Relaxed structures from a DFT study of SiHF2 adsorbed on Ni/Si-terminated NiSi(010) (axes b < a < c)

They can include metastable forms and reference structures, such as a clean host or a free molecule. Learned potentials proposed many of the starting structures, and made any amorphous part.

A slab (F2HNi40Si41), relaxed in rev-vdW-DF2 with the first 32 atoms held:
84
Lattice="11.2008 0 0 -5.6004 10.3126 0 0 0 22.5" pbc="T T F"
Ni 1.742 0.04 6
Ni 7.342 0.04 6
Si -0.473 0.931 6
Si 5.128 0.931 6
Ni 1.058 2.618 6
Ni 6.659 2.618 6
Si 3.273 3.509 6
Si 8.873 3.509 6
Ni 1.742 5.196 6
Ni 7.343 5.196 6
Si -0.473 6.087 6
Si 5.128 6.087 6
Ni 1.058 7.774 6
Ni 6.659 7.774 6
Si -2.328 8.666 6
Si 3.273 8.666 6
Si 2.328 1.647 7.682
Si 7.928 1.647 7.682
Ni -1.058 2.538 7.682
Ni 4.542 2.538 7.682
Si 0.473 4.225 7.682
Si 6.073 4.225 7.682
Ni -1.742 5.117 7.682
Ni 3.858 5.117 7.682
Si -3.273 6.803 7.682
Si 2.328 6.803 7.682
Ni -1.058 7.695 7.682
Ni 4.542 7.695 7.682
Si 0.473 9.382 7.682
Si 6.073 9.382 7.682
Ni -1.742 10.273 7.682
Ni 3.858 10.273 7.682
Ni 1.76 0.047 9.345
Ni 7.348 0.045 9.329
Si -0.441 0.932 9.326
Si 5.141 0.954 9.339
Si 8.859 3.523 9.336
Ni 7.346 5.207 9.349
Si 5.157 6.088 9.345
Si 3.264 8.67 9.332
Ni 1.06 2.639 9.362
Ni 6.658 2.646 9.375
Si 3.266 3.522 9.358
Ni 1.73 5.208 9.396
Si -0.476 6.094 9.351
Ni 1.054 7.783 9.362
Ni 6.671 7.781 9.37
Si -2.328 8.652 9.361
Si 2.338 1.649 11.034
Si 7.926 1.583 11.001
Ni -1.068 2.521 10.978
Ni 4.525 2.561 11.043
Ni -1.746 5.104 11.022
Ni 3.89 5.138 11.021
Si 2.367 6.829 11.029
Ni 4.549 7.713 10.994
Si 0.455 9.377 11.02
Si 6.08 9.394 11.025
Ni -1.728 10.291 10.988
Ni 3.894 10.268 10.995
Si 0.414 4.242 11.065
Si 6.1 4.261 11.104
Si -3.274 6.756 11.073
Ni -1.08 7.684 11.057
Ni 6.643 2.595 12.533
Ni 1.722 5.27 12.531
Ni 7.338 0.049 12.571
Ni 1.736 0.088 12.579
Ni 1.038 2.653 12.559
Si 8.744 3.374 12.554
Si 3.152 3.521 12.637
Si 5.209 6.107 12.646
Ni 1.099 7.838 12.561
Ni 6.673 7.833 12.566
Si -2.384 8.701 12.641
Si -0.414 0.905 12.668
Si 5.186 0.871 12.668
Si -0.429 6.149 12.747
Si 3.24 8.66 12.678
Ni 7.408 5.217 12.812
H 7.543 5.402 14.386
Si -2.043 5.743 14.434
F -1.56 4.489 15.331
F -2.159 6.964 15.48

A slab (F2HNi40Si41), relaxed in rev-vdW-DF2 with the first 32 atoms held:
84
Lattice="11.2008 0 0 -5.6004 10.3126 0 0 0 22.5" pbc="T T F"
Ni 1.742 0.04 6
Ni 7.342 0.04 6
Si -0.473 0.931 6
Si 5.128 0.931 6
Ni 1.058 2.618 6
Ni 6.659 2.618 6
Si 3.273 3.509 6
Si 8.873 3.509 6
Ni 1.742 5.196 6
Ni 7.343 5.196 6
Si -0.473 6.087 6
Si 5.128 6.087 6
Ni 1.058 7.774 6
Ni 6.659 7.774 6
Si -2.328 8.666 6
Si 3.273 8.666 6
Si 2.328 1.647 7.682
Si 7.928 1.647 7.682
Ni -1.058 2.538 7.682
Ni 4.542 2.538 7.682
Si 0.473 4.225 7.682
Si 6.073 4.225 7.682
Ni -1.742 5.117 7.682
Ni 3.858 5.117 7.682
Si -3.273 6.803 7.682
Si 2.328 6.803 7.682
Ni -1.058 7.695 7.682
Ni 4.542 7.695 7.682
Si 0.473 9.382 7.682
Si 6.073 9.382 7.682
Ni -1.742 10.273 7.682
Ni 3.858 10.273 7.682
Si -0.464 0.936 9.335
Ni 1.054 2.626 9.328
Ni 6.644 2.629 9.345
Si 3.261 3.533 9.339
Si 8.845 3.509 9.329
Si -0.455 6.101 9.336
Ni 1.058 7.789 9.348
Ni 1.748 0.043 9.363
Ni 7.335 0.043 9.371
Si 5.135 0.917 9.357
Ni 1.746 5.221 9.376
Ni 7.343 5.214 9.361
Si 5.136 6.103 9.36
Ni 6.673 7.79 9.397
Si -2.322 8.669 9.351
Si 3.25 8.666 9.351
Si 2.346 1.645 11.015
Si 7.912 1.657 11.033
Ni -1.097 2.53 11.002
Ni 4.531 2.553 10.982
Si 0.471 4.158 10.998
Si 6.065 4.225 11.032
Ni -1.734 5.101 10.98
Ni 3.878 5.143 11.045
Ni -1.051 7.678 11.023
Ni 4.51 7.715 11.032
Si 6.033 9.408 11.03
Ni -1.72 10.266 11.049
Ni 3.85 10.297 11.003
Si -3.214 6.821 11.069
Si 2.299 6.84 11.105
Si 0.471 9.336 11.071
Ni 1.759 5.168 12.527
Ni 6.685 7.854 12.537
Ni 1.705 0.105 12.556
Ni 7.312 0.095 12.573
Si 5.167 0.968 12.648
Ni 1.067 2.63 12.57
Ni 6.653 2.667 12.584
Ni 7.36 5.23 12.562
Si -0.341 5.949 12.551
Si 5.252 6.105 12.634
Si -0.432 0.926 12.679
Si 3.22 3.442 12.667
Si 8.804 3.478 12.675
Si 3.181 8.688 12.65
Ni 0.985 7.797 12.818
Si -2.364 8.736 12.75
H 0.866 7.942 14.393
Si -0.751 8.314 14.436
F -1.25 7.058 15.322
F -0.62 9.522 15.495

A slab (F2HNi40Si41), relaxed in rev-vdW-DF2 with the first 32 atoms held:
84
Lattice="11.2008 0 0 -5.6004 10.3126 0 0 0 22.5" pbc="T T F"
Ni 1.742 0.04 6
Ni 7.342 0.04 6
Si -0.473 0.931 6
Si 5.128 0.931 6
Ni 1.058 2.618 6
Ni 6.659 2.618 6
Si 3.273 3.509 6
Si 8.873 3.509 6
Ni 1.742 5.196 6
Ni 7.343 5.196 6
Si -0.473 6.087 6
Si 5.128 6.087 6
Ni 1.058 7.774 6
Ni 6.659 7.774 6
Si -2.328 8.666 6
Si 3.273 8.666 6
Si 2.328 1.647 7.682
Si 7.928 1.647 7.682
Ni -1.058 2.538 7.682
Ni 4.542 2.538 7.682
Si 0.473 4.225 7.682
Si 6.073 4.225 7.682
Ni -1.742 5.117 7.682
Ni 3.858 5.117 7.682
Si -3.273 6.803 7.682
Si 2.328 6.803 7.682
Ni -1.058 7.695 7.682
Ni 4.542 7.695 7.682
Si 0.473 9.382 7.682
Si 6.073 9.382 7.682
Ni -1.742 10.273 7.682
Ni 3.858 10.273 7.682
Si -0.444 0.938 9.337
Si 8.862 3.524 9.335
Ni 1.76 5.2 9.343
Ni 7.343 5.207 9.345
Si -0.451 6.096 9.337
Si 5.137 6.092 9.344
Si 3.257 8.671 9.349
Ni 1.753 0.051 9.363
Ni 7.329 0.051 9.391
Si 5.119 0.946 9.359
Ni 1.072 2.631 9.357
Ni 6.649 2.629 9.36
Si 3.284 3.497 9.373
Ni 1.056 7.792 9.366
Ni 6.656 7.787 9.352
Si -2.334 8.678 9.353
Si 7.975 1.676 11.014
Ni -1.054 2.56 10.983
Si 0.477 4.241 11.022
Si 6.059 4.215 11.033
Ni -1.714 5.128 10.999
Ni 3.874 5.116 11.021
Si -3.273 6.782 11.028
Si 2.338 6.784 11.034
Ni -1.08 7.691 11.017
Ni 4.525 7.687 11.015
Si 6.056 9.373 11.036
Ni 3.887 10.284 10.994
Si 2.323 1.644 11.068
Ni 4.517 2.529 11.103
Si 0.422 9.393 11.066
Ni -1.735 10.284 11.052
Ni 7.374 0.097 12.501
Ni 1.702 0.065 12.587
Si -0.417 0.936 12.643
Ni 1.034 2.683 12.579
Ni 6.723 2.674 12.559
Ni 1.726 5.239 12.592
Ni 7.351 5.209 12.568
Ni 1.058 7.806 12.555
Ni 6.634 7.781 12.564
Si -2.46 8.624 12.613
Si 3.185 8.652 12.633
Si 5.225 0.941 12.733
Si 3.183 3.518 12.693
Si 8.861 3.503 12.677
Si 5.202 6.038 12.672
Si -0.41 6.069 12.668
Si 4.463 0.569 14.927
F 2.892 0.898 15.128
H -0.904 9.509 15.458
F 5.236 1.594 15.896

A slab (F2HNi40Si41), relaxed in rev-vdW-DF2 with the first 32 atoms held:
84
Lattice="11.2008 0 0 -5.6004 10.3126 0 0 0 22.5" pbc="T T F"
Ni 1.742 0.04 6
Ni 7.342 0.04 6
Si -0.473 0.931 6
Si 5.128 0.931 6
Ni 1.058 2.618 6
Ni 6.659 2.618 6
Si 3.273 3.509 6
Si 8.873 3.509 6
Ni 1.742 5.196 6
Ni 7.343 5.196 6
Si -0.473 6.087 6
Si 5.128 6.087 6
Ni 1.058 7.774 6
Ni 6.659 7.774 6
Si -2.328 8.666 6
Si 3.273 8.666 6
Si 2.328 1.647 7.682
Si 7.928 1.647 7.682
Ni -1.058 2.538 7.682
Ni 4.542 2.538 7.682
Si 0.473 4.225 7.682
Si 6.073 4.225 7.682
Ni -1.742 5.117 7.682
Ni 3.858 5.117 7.682
Si -3.273 6.803 7.682
Si 2.328 6.803 7.682
Ni -1.058 7.695 7.682
Ni 4.542 7.695 7.682
Si 0.473 9.382 7.682
Si 6.073 9.382 7.682
Ni -1.742 10.273 7.682
Ni 3.858 10.273 7.682
Ni 1.761 0.047 9.346
Ni 7.348 0.045 9.329
Si -0.44 0.932 9.325
Si 5.141 0.955 9.34
Si 8.858 3.523 9.336
Ni 7.346 5.207 9.348
Si 5.157 6.088 9.346
Si 3.264 8.669 9.332
Ni 1.061 2.639 9.361
Ni 6.657 2.646 9.374
Si 3.267 3.521 9.358
Ni 1.73 5.208 9.396
Si -0.476 6.094 9.351
Ni 1.054 7.783 9.362
Ni 6.671 7.781 9.371
Si -2.328 8.652 9.362
Si 2.337 1.649 11.035
Si 7.927 1.585 10.999
Ni -1.067 2.522 10.975
Ni 4.525 2.561 11.044
Ni -1.746 5.103 11.023
Ni 3.89 5.137 11.022
Si 2.367 6.829 11.029
Ni 4.549 7.713 10.995
Si 0.456 9.377 11.02
Si 6.079 9.395 11.025
Ni -1.728 10.292 10.989
Ni 3.893 10.268 10.993
Si 0.414 4.242 11.064
Si 6.101 4.261 11.104
Si -3.273 6.755 11.074
Ni -1.079 7.684 11.058
Ni 6.646 2.596 12.534
Ni 1.72 5.27 12.531
Ni 1.734 0.089 12.579
Ni 7.34 0.05 12.571
Ni 1.037 2.654 12.56
Si 8.748 3.372 12.556
Si 3.151 3.522 12.638
Si 5.211 6.106 12.646
Ni 1.1 7.838 12.561
Ni 6.672 7.833 12.565
Si -2.385 8.701 12.639
Si -0.417 0.906 12.669
Si 5.187 0.872 12.667
Si -0.429 6.149 12.746
Si 3.24 8.662 12.677
Ni 7.409 5.215 12.812
H 7.544 5.396 14.386
Si -2.043 5.744 14.434
F -1.557 4.493 15.335
F -2.161 6.967 15.477

A slab (F2HNi40Si41), relaxed in rev-vdW-DF2 with the first 32 atoms held:
84
Lattice="11.2008 0 0 -5.6004 10.3126 0 0 0 22.5" pbc="T T F"
Ni 1.742 0.04 6
Ni 7.342 0.04 6
Si -0.473 0.931 6
Si 5.128 0.931 6
Ni 1.058 2.618 6
Ni 6.659 2.618 6
Si 3.273 3.509 6
Si 8.873 3.509 6
Ni 1.742 5.196 6
Ni 7.343 5.196 6
Si -0.473 6.087 6
Si 5.128 6.087 6
Ni 1.058 7.774 6
Ni 6.659 7.774 6
Si -2.328 8.666 6
Si 3.273 8.666 6
Si 2.328 1.647 7.682
Si 7.928 1.647 7.682
Ni -1.058 2.538 7.682
Ni 4.542 2.538 7.682
Si 0.473 4.225 7.682
Si 6.073 4.225 7.682
Ni -1.742 5.117 7.682
Ni 3.858 5.117 7.682
Si -3.273 6.803 7.682
Si 2.328 6.803 7.682
Ni -1.058 7.695 7.682
Ni 4.542 7.695 7.682
Si 0.473 9.382 7.682
Si 6.073 9.382 7.682
Ni -1.742 10.273 7.682
Ni 3.858 10.273 7.682
Ni 1.748 0.048 9.348
Si -0.443 0.925 9.325
Ni 1.07 2.635 9.341
Ni 6.652 2.633 9.343
Si 8.843 3.522 9.326
Si -2.34 8.666 9.347
Si 3.255 8.681 9.338
Ni 7.338 0.064 9.374
Si 5.131 0.958 9.351
Si 3.287 3.517 9.37
Ni 1.755 5.206 9.364
Ni 7.332 5.204 9.384
Si -0.468 6.104 9.351
Si 5.127 6.082 9.362
Ni 1.059 7.785 9.361
Ni 6.655 7.781 9.36
Ni -1.058 2.539 10.923
Si 2.288 1.639 11.05
Si 0.448 4.231 11.012
Ni -1.751 5.135 11.015
Si 2.355 6.795 11.046
Ni -1.089 7.709 11.039
Ni 4.539 7.727 10.996
Si 0.457 9.37 11.027
Si 6.072 9.398 11.039
Ni -1.742 10.292 10.997
Ni 3.876 10.301 11.01
Si 7.937 1.702 11.069
Ni 4.513 2.522 11.094
Si 6.087 4.136 11.069
Ni 3.896 5.104 11.088
Si -3.274 6.813 11.061
Ni 7.349 0.079 12.542
Ni 1.712 0.091 12.606
Si 5.219 0.875 12.647
Ni 0.976 2.665 12.585
Ni 1.704 5.235 12.565
Ni 7.354 5.154 12.647
Si 5.249 6.143 12.592
Ni 1.063 7.809 12.568
Ni 6.678 7.841 12.596
Si 3.197 8.653 12.647
Si -0.445 0.908 12.687
Si 3.106 3.48 12.661
Si 9.003 3.483 12.679
Si -0.412 6.074 12.667
Si -2.39 8.692 12.685
Ni 6.768 2.629 12.829
H 6.468 2.538 14.442
Si 6.58 4.171 14.526
F 5.135 4.507 15.167
F 7.591 4.363 15.757
